Relaxed surfaces of MoBi22YAs8Te24 (Cm)

Miller indices refer to the conventional cell with roughly a = 17.5 Å, b = 17.3 Å, c = 12.3 Å, beta = 90.3°. A slab's termination, or an adsorbate's site, needn't be the most stable one. Unless it was free, the lattice is the bulk crystal's, which may come from another functional.

A (001) slab (8 As, 22 Bi, 1 Mo, 24 Te and 1 Y atoms, net moment 3 μB), relaxed in r2SCAN+rVV10 with the first 16 atoms held:
56
Lattice="12.3121 0 0 -0.1989 12.3105 0 0 0 27.7531" pbc="T T F"
Bi 11.683 0.619 13.536
Bi 5.37 0.747 13.655
Bi 8.361 3.888 13.702
Bi 11.453 6.929 13.655
Bi 2.108 10.041 13.708
As 2.455 0.597 13.756
Te 8.648 0.584 13.824
As 5.487 3.688 13.77
Te 11.669 3.654 13.824
Te 2.47 6.743 13.835
As 8.514 6.764 13.77
Te 5.411 9.732 13.835
As 11.556 9.846 13.756
Y 5.556 6.648 13.86
Bi 2.343 3.769 14.011
Bi 8.383 9.907 14.011
Te 6.019 4.262 7.636
Te 7.949 6.223 7.636
Bi 5.498 3.877 10.501
Bi 8.325 6.75 10.501
Te 11.639 0.662 10.732
Te 5.609 0.62 10.779
Te 11.584 6.692 10.779
Te 2.349 9.803 10.788
Bi 2.535 0.629 10.95
Te 8.588 3.664 10.868
Te 5.324 6.876 10.906
Bi 11.525 9.766 10.95
Te 2.384 3.757 11.06
Te 8.395 9.866 11.06
Bi 5.419 3.925 16.601
Bi 8.276 6.829 16.601
As 5.11 7.086 16.795
Bi 8.51 0.636 16.988
Bi 2.174 0.721 17.015
Bi 11.615 3.791 16.988
Bi 2.222 6.746 16.968
Te 2.245 9.905 16.965
Bi 5.404 9.98 16.968
Bi 11.427 10.126 17.015
Te 5.498 0.871 17.106
As 2.436 3.74 17.087
Te 11.331 6.8 17.106
As 8.413 9.814 17.087
As 11.635 0.667 17.193
Te 8.554 3.698 17.275
Bi 5.364 6.837 19.555
Mo 11.742 0.561 19.722
Te 2.214 0.473 19.934
Bi 2.41 3.604 19.862
Bi 8.548 9.843 19.862
Te 11.676 10.089 19.934
Te 8.936 0.427 20.105
Te 11.831 3.369 20.105
Te 2.523 6.772 20.063
Te 5.383 9.679 20.063

A (001) slab (8 As, 22 Bi, 1 Mo, 24 Te and 1 Y atoms, net moment 3 μB), relaxed in r2SCAN+rVV10 with the first 16 atoms held:
56
Lattice="12.3121 0 0 -0.1989 12.3105 0 0 0 27.7531" pbc="T T F"
Bi 11.683 0.619 13.536
Bi 5.37 0.747 13.655
Bi 8.361 3.888 13.702
Bi 11.453 6.929 13.655
Bi 2.108 10.041 13.708
As 2.455 0.597 13.756
Te 8.648 0.584 13.824
As 5.487 3.688 13.77
Te 11.669 3.654 13.824
Te 2.47 6.743 13.835
As 8.514 6.764 13.77
Te 5.411 9.732 13.835
As 11.556 9.846 13.756
Y 5.556 6.648 13.86
Bi 2.343 3.769 14.011
Bi 8.383 9.907 14.011
Te 5.988 4.297 7.654
Te 7.913 6.254 7.654
Bi 5.478 3.881 10.525
Bi 8.321 6.771 10.525
Te 11.627 0.674 10.731
Te 5.6 0.631 10.771
Te 11.573 6.702 10.771
Te 2.342 9.811 10.781
Te 8.574 3.678 10.86
Te 5.308 6.892 10.923
Bi 2.526 0.633 10.953
Bi 11.521 9.775 10.953
Te 2.357 3.767 11.056
Te 8.384 9.893 11.056
Bi 5.335 3.855 16.607
Bi 8.345 6.914 16.607
As 5.265 6.935 16.835
Bi 8.647 0.677 16.983
Bi 11.576 3.654 16.983
Bi 2.271 6.781 16.958
Bi 5.369 9.93 16.958
Te 2.179 9.97 16.972
Bi 2.296 0.746 17.073
Te 5.382 0.749 17.108
As 2.208 3.811 17.123
Te 11.451 6.917 17.108
As 8.338 10.041 17.123
Bi 11.405 10.002 17.073
As 11.54 0.76 17.198
Te 8.346 3.902 17.27
Mo 11.632 0.669 19.729
Bi 5.297 6.902 19.661
Bi 2.238 3.703 19.898
Bi 8.447 10.013 19.898
Te 2.107 0.584 19.983
Te 11.564 10.194 19.983
Te 2.45 6.876 20.075
Te 5.278 9.75 20.075
Te 8.84 0.587 20.156
Te 11.669 3.462 20.156

A (001) slab (8 As, 22 Bi, 1 Mo, 24 Te and 1 Y atoms, net moment 3 μB), relaxed in r2SCAN+rVV10 with the first 32 atoms held:
56
Lattice="12.3121 0 0 -0.1989 12.3105 0 0 0 24.7678" pbc="T T F"
Bi 11.584 0.716 10.55
Bi 5.271 0.844 10.67
Bi 8.262 3.985 10.717
Bi 11.354 7.026 10.67
Bi 2.009 10.138 10.723
As 2.357 0.694 10.77
Te 8.55 0.681 10.839
As 5.389 3.785 10.785
Te 11.571 3.751 10.839
Te 2.371 6.841 10.85
As 8.416 6.861 10.785
Te 5.312 9.829 10.85
As 11.457 9.943 10.77
Y 5.457 6.745 10.875
Bi 2.244 3.866 11.025
Bi 8.284 10.004 11.025
Bi 2.117 0.916 13.924
As 2.299 3.782 13.92
As 5.353 6.848 13.874
As 8.369 9.951 13.92
Bi 11.231 10.179 13.924
Te 5.456 0.684 14.043
Te 8.459 3.791 14.039
Bi 5.17 4.001 13.99
Te 11.517 6.844 14.043
Bi 8.196 7.077 13.99
Te 2.21 9.94 14.047
Bi 8.475 0.768 14.169
Bi 11.482 3.824 14.169
Bi 2.207 6.918 14.156
Bi 5.232 9.992 14.156
As 11.604 0.697 14.268
Te 11.547 0.753 7.741
Te 5.488 0.671 7.769
Te 8.5 3.751 7.825
Te 11.531 6.813 7.769
Te 2.258 9.893 7.818
Te 5.273 6.926 7.899
Bi 2.428 0.722 7.954
Te 2.262 3.828 8.038
Bi 5.34 3.881 7.989
Bi 8.319 6.908 7.989
Bi 11.431 9.872 7.954
Te 8.322 9.987 8.038
Mo 11.647 0.654 16.753
Bi 2.304 3.736 16.768
Bi 5.391 6.81 16.761
Bi 8.415 9.946 16.768
Te 2.123 0.608 16.881
Te 5.469 3.677 16.858
Te 8.525 6.783 16.858
Te 11.54 10.178 16.881
Te 8.849 0.684 17.136
Te 11.572 3.452 17.136
Te 2.309 6.826 17.106
Te 5.326 9.891 17.106

A (100) slab (16 As, 44 Bi, 2 Mo, 48 Te and 2 Y atoms, net moment 2.4 μB), relaxed in r2SCAN+rVV10 with the first 54 atoms held:
112
Lattice="12.2524 0 0 0 17.2707 0 0 0 30.9028" pbc="T T F"
Bi 7.669 2.138 11.797
Bi 7.669 15.133 11.797
Te 10.668 1.936 11.969
Te 10.668 15.334 11.969
As 4.519 2.148 12.159
Te 10.666 6.442 12.213
Bi 1.611 6.485 12.19
As 4.533 6.478 12.153
Bi 1.611 10.786 12.19
As 4.533 10.793 12.153
Te 10.666 10.829 12.213
As 4.519 15.123 12.159
Bi 1.573 2.197 12.291
Bi 1.573 15.073 12.291
Bi 4.493 0 14.065
Bi 4.44 4.299 14.133
Bi 4.487 8.635 14.061
Bi 4.44 12.972 14.133
Te 7.82 0 14.309
Te 7.817 4.314 14.339
Te 7.812 8.635 14.3
Te 7.817 12.956 14.339
Te 1.547 8.635 14.445
Te 1.546 0 14.477
Te 1.501 4.348 14.468
Te 1.501 12.923 14.468
Bi 7.953 2.156 16.425
Te 10.915 2.154 16.445
Bi 7.966 6.492 16.43
Bi 7.966 10.779 16.43
Bi 7.953 15.115 16.425
Te 10.915 15.117 16.445
Te 4.649 2.096 16.634
Te 4.637 6.482 16.582
Te 10.916 6.681 16.629
Te 10.916 10.59 16.629
Te 4.637 10.789 16.582
Te 4.649 15.174 16.634
Bi 4.847 4.306 18.628
Bi 10.92 4.347 18.634
Bi 10.92 12.924 18.634
Bi 4.847 12.965 18.628
Te 1.667 0 18.68
As 7.697 0 18.719
Bi 10.793 0 18.675
Te 1.66 4.336 18.714
As 7.743 4.327 18.693
Bi 4.373 8.635 18.723
As 8.09 8.635 18.709
Mo 10.709 8.635 18.679
Te 1.66 12.934 18.714
As 7.743 12.944 18.693
Te 1.473 8.635 18.762
Y 4.7 0 18.899
Bi 7.912 1.581 7.546
Bi 7.912 15.69 7.546
Te 4.693 2.095 7.721
Te 10.735 6.515 7.712
Te 10.735 10.755 7.712
Te 4.693 15.176 7.721
Te 4.604 6.574 7.798
Bi 7.719 7.055 7.8
Bi 7.719 10.216 7.8
Te 4.604 10.696 7.798
Te 10.871 1.901 7.916
Te 10.871 15.369 7.916
Bi 4.754 4.326 9.688
Bi 4.754 12.944 9.688
Bi 4.359 0 9.767
As 8.124 0 9.842
Bi 10.759 4.35 9.819
Bi 10.759 12.921 9.819
As 7.669 4.248 9.945
Te 1.561 4.296 9.941
Te 1.582 8.635 9.916
Te 1.561 12.975 9.941
As 7.669 13.023 9.945
Te 1.395 0 10.037
Mo 10.767 0 9.953
Y 4.626 8.635 10.049
Bi 10.732 8.635 9.977
As 7.641 8.635 10.096
Bi 7.684 6.225 11.948
Bi 7.684 11.046 11.948
Te 10.795 6.724 20.668
Te 10.795 10.546 20.668
Bi 7.808 2.161 20.823
Bi 7.808 15.11 20.823
As 4.617 2.147 20.935
Te 10.786 2.218 20.947
Bi 7.761 6.443 20.923
Bi 7.761 10.828 20.923
As 4.617 15.124 20.935
Te 10.786 15.053 20.947
Bi 1.663 2.129 20.995
As 4.627 6.484 21.012
As 4.627 10.787 21.012
Bi 1.663 15.141 20.995
Bi 1.655 6.425 21.11
Bi 1.655 10.846 21.11
Bi 4.677 0 22.788
Bi 4.621 4.29 22.812
Bi 4.621 12.98 22.812
Bi 4.646 8.635 22.872
Te 7.781 0 22.988
Te 7.78 4.369 23.022
Te 7.804 8.635 23.014
Te 7.78 12.902 23.022
Te 1.619 0 23.194
Te 1.607 4.29 23.231
Te 1.622 8.635 23.245
Te 1.607 12.981 23.231

A (110) slab (8 As, 22 Bi, 1 Mo, 24 Te and 1 Y atoms, net moment 3 μB), relaxed in r2SCAN+rVV10 with the first 14 atoms held:
56
Lattice="12.3121 0 0 -0.0987 12.252 0 0 0 27.4719" pbc="T T F"
Bi 0.882 7.676 13.333
Te 0.594 10.673 13.31
Bi 10.104 4.475 13.4
Bi 3.829 4.779 13.531
Bi 6.881 7.909 13.519
Bi 3.747 10.852 13.506
Te 6.845 10.871 13.534
Te 3.772 1.591 13.57
As 0.656 4.524 13.594
As 3.744 7.674 13.562
Te 9.903 7.801 13.571
Te 9.834 1.527 13.689
Bi 0.62 1.578 13.722
Te 6.801 4.604 13.707
Te 2.107 10.316 8.124
Te 10.501 10.62 9.829
Te 3.768 10.896 10.21
Te 0.726 1.369 10.5
Te 6.825 1.396 10.454
Mo 0.831 10.564 10.528
As 9.92 4.379 10.639
Te 3.754 4.61 10.581
Te 6.864 7.762 10.584
Bi 10.26 7.864 10.649
As 0.739 7.951 10.61
Bi 7.102 4.209 10.726
Bi 3.898 7.858 10.737
Bi 9.815 1.474 10.767
Bi 0.785 4.249 10.783
Te 3.581 10.745 16.502
Bi 6.732 10.668 16.533
Bi 3.719 1.566 16.707
Te 6.933 1.669 16.656
Bi 0.898 4.479 16.698
As 3.796 4.616 16.746
Te 9.832 4.641 16.721
As 6.674 7.682 16.675
Te 9.864 10.943 16.682
Te 0.627 1.536 16.784
Bi 3.807 7.566 16.767
Y 6.754 4.713 16.942
Te 0.543 7.843 16.858
Bi 9.817 7.889 16.979
Bi 6.93 7.748 19.434
Bi 6.979 1.856 19.585
Bi 3.909 4.531 19.579
Bi 9.724 4.891 19.629
Bi 9.727 11.076 19.586
Bi 0.59 7.426 19.722
Te 3.743 7.853 19.709
Te 3.786 1.574 19.792
Te 0.794 4.53 19.813
As 6.907 4.712 19.793
As 9.853 7.7 19.754
Te 6.845 10.776 19.868
Te 9.975 1.663 20.149

A (110) slab (8 As, 22 Bi, 1 Mo, 24 Te and 1 Y atoms, net moment 2.9 μB), relaxed in r2SCAN+rVV10 with the first 14 atoms held:
56
Lattice="12.3121 0 0 -0.0987 12.252 0 0 0 27.4719" pbc="T T F"
Bi 0.882 7.676 13.333
Te 0.594 10.673 13.31
Bi 10.104 4.475 13.4
Bi 3.829 4.779 13.531
Bi 6.881 7.909 13.519
Bi 3.747 10.852 13.506
Te 6.845 10.871 13.534
Te 3.772 1.591 13.57
As 0.656 4.524 13.594
As 3.744 7.674 13.562
Te 9.903 7.801 13.571
Te 9.834 1.527 13.689
Bi 0.62 1.578 13.722
Te 6.801 4.604 13.707
Te 2.062 10.318 8.125
Te 10.447 10.607 9.887
Te 3.72 10.904 10.218
Te 0.727 1.379 10.519
Te 6.823 1.401 10.473
Mo 0.784 10.558 10.523
As 9.921 4.387 10.632
Te 3.739 4.621 10.585
Te 6.854 7.779 10.581
Bi 10.251 7.814 10.611
As 0.729 7.925 10.592
Bi 7.086 4.209 10.708
Bi 0.745 4.3 10.74
Bi 3.885 7.863 10.683
Bi 9.83 1.474 10.766
Te 3.602 10.74 16.522
Bi 6.756 10.671 16.541
Te 6.927 1.646 16.648
Bi 3.677 1.559 16.715
Bi 0.841 4.515 16.689
Te 9.811 4.601 16.74
As 6.742 7.656 16.726
Te 9.886 10.903 16.676
Te 0.609 1.536 16.798
As 3.759 4.62 16.806
Bi 3.862 7.556 16.759
Te 0.606 7.811 16.846
Y 6.701 4.702 16.948
Bi 9.892 7.832 16.915
Bi 7.013 7.634 19.502
Bi 6.944 1.76 19.58
Bi 3.906 4.5 19.631
Bi 9.718 11.015 19.576
Bi 9.747 4.818 19.656
As 9.821 7.685 19.719
Te 3.675 7.871 19.748
Te 3.761 1.542 19.801
Te 0.689 4.591 19.836
As 6.84 4.665 19.796
Bi 0.714 7.487 19.788
Te 6.821 10.769 19.845
Te 9.954 1.63 20.148

A (310) slab (16 As, 44 Bi, 2 Mo, 48 Te and 2 Y atoms, net moment 5.7 μB), relaxed in r2SCAN+rVV10 with the first 61 atoms held:
112
Lattice="12.2524 0 0 0.0992 27.352 0 0 0 30.638" pbc="T T F"
Te 10.816 5.065 11.72
Bi 10.821 11.924 11.708
Bi 7.669 14.583 12.854
Te 10.668 14.829 12.952
Bi 4.44 21.429 13.001
Bi 7.867 0.951 13.098
Te 1.568 7.822 13.146
Bi 10.693 7.82 13.141
Te 4.538 1.01 13.239
As 7.597 7.834 13.183
As 4.519 14.69 13.2
Te 7.817 21.51 13.191
Te 10.817 0.836 13.347
Bi 1.573 14.685 13.341
Te 1.501 21.582 13.303
Y 4.6 7.892 13.354
Bi 7.735 10.476 14.258
Bi 4.493 17.335 14.316
Bi 4.748 3.727 14.478
As 7.643 3.727 14.546
Bi 10.821 3.69 14.497
Te 7.82 17.414 14.548
Bi 7.966 24.243 14.473
Te 1.561 3.726 14.57
Bi 1.611 10.592 14.621
As 4.533 10.587 14.583
Te 10.666 10.64 14.629
Te 4.637 24.282 14.621
Te 10.916 24.486 14.601
Te 1.546 17.468 14.707
Bi 7.735 6.389 15.642
Bi 4.44 13.285 15.759
Bi 7.953 20.135 15.86
Te 10.915 20.139 15.879
As 8.09 27.004 15.944
Mo 10.709 26.995 15.916
Bi 1.611 6.518 16.001
As 4.533 6.499 15.968
Te 10.666 6.485 16.036
Te 7.817 13.337 15.959
Te 1.473 27.021 15.994
Bi 4.373 27.009 15.957
Te 1.501 13.347 16.092
Te 4.649 20.145 16.076
Bi 7.669 2.275 17.023
Bi 4.487 9.155 17.083
Bi 7.953 16.051 17.244
Bi 10.92 22.918 17.249
Te 10.668 2.139 17.251
Te 7.812 9.232 17.31
Te 10.915 16.059 17.261
Te 1.66 22.934 17.328
Bi 4.847 22.878 17.256
As 7.743 22.919 17.311
As 4.519 2.401 17.363
Te 1.547 9.279 17.447
Te 4.649 16.174 17.422
Bi 1.573 2.49 17.472
Bi 7.768 25.578 18.395
Bi 4.44 5.071 18.542
Te 10.767 25.823 18.493
Te 7.81 10.376 7.616
Te 7.681 6.244 8.889
Bi 7.821 12.866 8.984
Te 4.445 13.124 9.037
Te 10.716 13.62 9.078
Te 10.279 18.495 9.263
Bi 7.819 8.845 10.108
Te 10.858 9.162 10.423
As 7.921 15.901 10.442
Te 1.335 16.075 10.429
Te 7.654 2.184 10.476
Te 4.613 8.992 10.519
Bi 4.203 15.588 10.502
Mo 10.515 15.981 10.495
Bi 7.785 18.515 11.17
Bi 7.769 4.905 11.475
Bi 4.753 11.652 11.583
As 7.672 12.008 11.707
Te 1.579 11.978 11.842
Te 7.733 25.599 11.937
Te 4.585 5.184 11.975
Te 10.648 18.444 12.012
As 4.585 18.828 11.963
Bi 1.728 18.892 12.13
Bi 7.644 11.856 18.469
Te 1.689 18.811 18.667
Bi 10.722 18.952 18.658
Te 4.753 12.048 18.795
As 7.72 18.94 18.752
As 4.638 25.587 18.791
Bi 1.686 25.705 18.804
Te 1.644 5.237 18.929
Y 4.75 18.834 18.937
Bi 4.749 0.916 19.72
Bi 7.675 21.564 19.753
Bi 11.062 14.826 19.891
Bi 5.001 14.842 19.973
As 7.793 14.968 20.083
As 4.567 21.528 20.053
Bi 1.566 21.631 20.145
Te 1.921 1.066 20.299
Te 10.744 21.57 20.284
Te 1.724 14.603 20.375
Bi 7.728 17.442 21.131
Bi 4.64 24.098 21.164
Bi 1.846 17.431 21.256
Te 10.836 17.195 21.518
As 4.718 17.489 21.486
Te 1.819 24.306 21.654
Bi 4.672 20.099 22.462
Te 1.878 20.22 22.979

A (310) slab (16 As, 44 Bi, 2 Mo, 48 Te and 2 Y atoms, net moment 5.6 μB), relaxed in r2SCAN+rVV10 with the first 61 atoms held:
112
Lattice="12.2524 0 0 0.0992 27.352 0 0 0 30.638" pbc="T T F"
Te 10.816 5.065 11.72
Bi 10.821 11.924 11.708
Bi 7.669 14.583 12.854
Te 10.668 14.829 12.952
Bi 4.44 21.429 13.001
Bi 7.867 0.951 13.098
Te 1.568 7.822 13.146
Bi 10.693 7.82 13.141
Te 4.538 1.01 13.239
As 7.597 7.834 13.183
As 4.519 14.69 13.2
Te 7.817 21.51 13.191
Te 10.817 0.836 13.347
Bi 1.573 14.685 13.341
Te 1.501 21.582 13.303
Y 4.6 7.892 13.354
Bi 7.735 10.476 14.258
Bi 4.493 17.335 14.316
Bi 4.748 3.727 14.478
As 7.643 3.727 14.546
Bi 10.821 3.69 14.497
Te 7.82 17.414 14.548
Bi 7.966 24.243 14.473
Te 1.561 3.726 14.57
Bi 1.611 10.592 14.621
As 4.533 10.587 14.583
Te 10.666 10.64 14.629
Te 4.637 24.282 14.621
Te 10.916 24.486 14.601
Te 1.546 17.468 14.707
Bi 7.735 6.389 15.642
Bi 4.44 13.285 15.759
Bi 7.953 20.135 15.86
Te 10.915 20.139 15.879
As 8.09 27.004 15.944
Mo 10.709 26.995 15.916
Bi 1.611 6.518 16.001
As 4.533 6.499 15.968
Te 10.666 6.485 16.036
Te 7.817 13.337 15.959
Te 1.473 27.021 15.994
Bi 4.373 27.009 15.957
Te 1.501 13.347 16.092
Te 4.649 20.145 16.076
Bi 7.669 2.275 17.023
Bi 4.487 9.155 17.083
Bi 7.953 16.051 17.244
Bi 10.92 22.918 17.249
Te 10.668 2.139 17.251
Te 7.812 9.232 17.31
Te 10.915 16.059 17.261
Te 1.66 22.934 17.328
Bi 4.847 22.878 17.256
As 7.743 22.919 17.311
As 4.519 2.401 17.363
Te 1.547 9.279 17.447
Te 4.649 16.174 17.422
Bi 1.573 2.49 17.472
Bi 7.768 25.578 18.395
Bi 4.44 5.071 18.542
Te 10.767 25.823 18.493
Te 7.809 10.422 7.63
Te 7.678 6.253 8.884
Bi 7.764 12.915 9.011
Te 4.418 13.164 9.039
Te 10.635 13.766 9.126
Te 10.296 18.562 9.381
Bi 7.822 8.862 10.101
Te 10.861 9.158 10.422
Te 7.66 2.184 10.473
Te 4.612 9.002 10.522
Bi 4.247 15.66 10.508
Te 1.353 16.015 10.458
As 7.81 16.019 10.499
Mo 10.379 16.08 10.563
Bi 7.775 4.908 11.465
Bi 7.419 18.548 11.525
Bi 4.746 11.673 11.56
As 7.678 12.006 11.704
Te 1.585 11.97 11.842
As 4.6 18.802 11.926
Te 7.727 25.597 11.936
Te 4.586 5.187 11.979
Te 10.703 18.554 12.084
Bi 1.484 18.855 12.126
Bi 7.648 11.852 18.474
Te 1.708 18.802 18.656
Bi 10.749 18.943 18.663
Te 4.758 12.046 18.809
As 7.736 18.945 18.77
As 4.64 25.617 18.782
Bi 1.672 25.692 18.796
Te 1.648 5.237 18.933
Y 4.787 18.841 18.938
Bi 4.683 0.936 19.754
Bi 7.7 21.566 19.774
Bi 11.04 14.85 19.906
Bi 4.991 14.803 19.976
As 7.8 14.979 20.05
As 4.594 21.535 20.079
Bi 1.593 21.609 20.157
Te 1.873 1.074 20.316
Te 1.723 14.576 20.334
Te 10.765 21.565 20.293
Bi 7.673 17.452 21.147
Bi 1.81 17.403 21.243
Bi 4.652 24.128 21.159
Te 10.883 17.264 21.516
As 4.741 17.514 21.494
Te 1.832 24.297 21.656
Bi 4.678 20.09 22.49
Te 1.868 20.189 22.971

A (20-1) slab (16 As, 44 Bi, 2 Mo, 48 Te and 2 Y atoms, net moment 4.8 μB), relaxed in r2SCAN+rVV10 with the first 40 atoms held:
112
Lattice="17.2707 0 0 -8.6354 14.9902 0 0 0 29.7172" pbc="T T F"
Bi 4.299 1.776 12.807
Bi 12.972 1.776 12.807
Bi 0 1.859 12.783
Bi 8.635 1.856 12.776
Bi -2.138 5.761 12.803
Bi 2.138 5.761 12.803
Bi 6.478 5.808 12.851
Bi 10.793 5.808 12.851
Mo 0 9.254 12.99
Bi 8.635 9.324 13.035
Bi -4.288 9.452 13.077
Bi 4.288 9.452 13.077
Te -1.936 8.092 14.698
Te 1.936 8.092 14.698
Te 0 11.651 14.823
Te 6.482 0.502 14.908
Te 10.789 0.502 14.908
Te 0 4.413 14.928
Te 8.635 4.411 14.916
Te 6.442 7.947 14.895
Te 10.829 7.947 14.895
Te -4.299 11.83 14.894
Te 4.299 11.83 14.894
Te 8.635 11.856 14.869
Te 2.096 0.481 14.956
Te 15.174 0.481 14.956
Te 4.314 4.393 14.95
Te 12.956 4.393 14.95
Bi 0 14.025 16.489
Bi 2.156 3.282 16.722
Bi 6.492 3.29 16.733
Bi 10.779 3.29 16.733
Bi 15.115 3.282 16.722
Bi 6.485 10.553 16.748
Bi 10.786 10.553 16.748
Bi -4.329 14.465 16.689
Bi 4.329 14.465 16.689
Bi -2.197 10.463 16.808
Bi 2.197 10.463 16.808
Y 8.635 14.186 16.823
Te -2.171 5.755 7.627
Te 2.171 5.755 7.627
Te 8.635 9.585 7.742
Te 4.322 1.92 7.801
Te 8.635 1.943 7.806
Te 12.949 1.92 7.801
Te 0 2.003 7.793
Te 6.583 5.684 7.81
Te 10.688 5.684 7.81
Te -4.292 9.646 7.784
Te 0 9.617 7.754
Te 4.292 9.646 7.784
Bi 0 4.518 9.204
Bi 4.333 4.537 9.253
Bi 12.937 4.537 9.253
Bi -2.154 8.461 9.335
Bi 2.154 8.461 9.335
Bi 6.466 8.46 9.333
Bi 10.805 8.46 9.333
Bi 6.5 0.738 9.622
Bi 10.771 0.738 9.622
Y 8.635 4.329 9.618
Bi 2.177 0.707 9.66
Bi 15.094 0.707 9.66
As 2.172 2.988 11.326
As 6.477 3.003 11.295
As 10.794 3.003 11.295
As 15.099 2.988 11.326
As 4.305 6.876 11.402
As 8.635 6.855 11.353
As 12.965 6.876 11.402
Te 6.478 10.77 11.447
Te 10.793 10.77 11.447
Te -4.328 14.213 11.411
Te 4.328 14.213 11.411
Te 8.635 14.234 11.445
As 0 7.138 11.534
Te 0 14.223 11.46
Te -1.917 10.623 11.575
Te 1.917 10.623 11.575
As -2.137 12.908 18.446
As 2.137 12.908 18.446
As -6.495 12.968 18.426
As 6.495 12.968 18.426
Te -2.136 5.58 18.626
Te 2.136 5.58 18.626
As 0 1.66 18.662
As 4.356 1.833 18.686
As 12.915 1.833 18.686
As 8.635 1.859 18.741
Te 8.635 9.307 18.739
Te 6.685 5.493 18.755
Te 10.585 5.493 18.755
Te -4.351 9.307 18.761
Te 0 9.255 18.77
Te 4.351 9.307 18.761
Bi -4.336 11.924 19.911
Bi 4.336 11.924 19.911
Bi 8.635 11.907 19.919
Bi 0 11.854 19.956
Mo 8.635 3.98 20.133
Bi 6.504 0.737 20.177
Bi 10.767 0.737 20.177
Bi 2.209 0.765 20.232
Bi 15.061 0.765 20.232
Bi 0 4.058 20.261
Bi 4.363 4.217 20.284
Bi 12.907 4.217 20.284
Te 6.749 3.049 21.982
Te 10.521 3.049 21.982
Te 2.201 2.857 22.213
Te 15.07 2.857 22.213
